Relaxed structures from a DFT study of the gas-phase oxidative addition Ir(acac)(cod) + H2 → IrH2(acac)(cod); acac: acetylacetonate, cod: 1,5-cyclooctadiene

They can include metastable forms and fragments. Learned potentials proposed many of the starting structures.

A free molecule (13 C, 21 H, 1 Ir and 2 O atoms, singlet), relaxed in ωB97X-D3(BJ):
37
pbc="F F F"
Ir 0.28 0.381 -0.836
C -3.255 -1.828 -2.127
H -4.303 -1.869 -1.804
H -3.208 -1.515 -3.181
H -2.812 -2.834 -2.064
C -2.43 -0.871 -1.298
O -1.202 -0.832 -1.624
C -3.055 -0.136 -0.278
H -4.126 -0.285 -0.144
C -2.415 0.764 0.599
C -3.239 1.462 1.659
H -3.176 2.549 1.498
H -2.805 1.251 2.648
H -4.293 1.153 1.648
O -1.186 1.06 0.606
C 2.267 1.167 -0.726
H 2.438 1.816 -1.589
C 1.47 1.701 0.31
H 1.086 2.717 0.167
C 1.52 1.258 1.76
H 0.619 1.658 2.245
H 2.386 1.726 2.264
C 1.549 -0.272 1.952
H 2.586 -0.64 1.992
H 1.11 -0.516 2.931
C 0.792 -1.036 0.876
H -0.181 -1.449 1.16
C 1.377 -1.518 -0.282
H 0.841 -2.297 -0.834
C 2.835 -1.335 -0.657
H 2.942 -1.632 -1.711
H 3.462 -2.032 -0.071
C 3.343 0.108 -0.489
H 4.169 0.28 -1.196
H 3.774 0.256 0.513
H 1.039 0.003 -2.152
H -0.202 1.587 -1.763
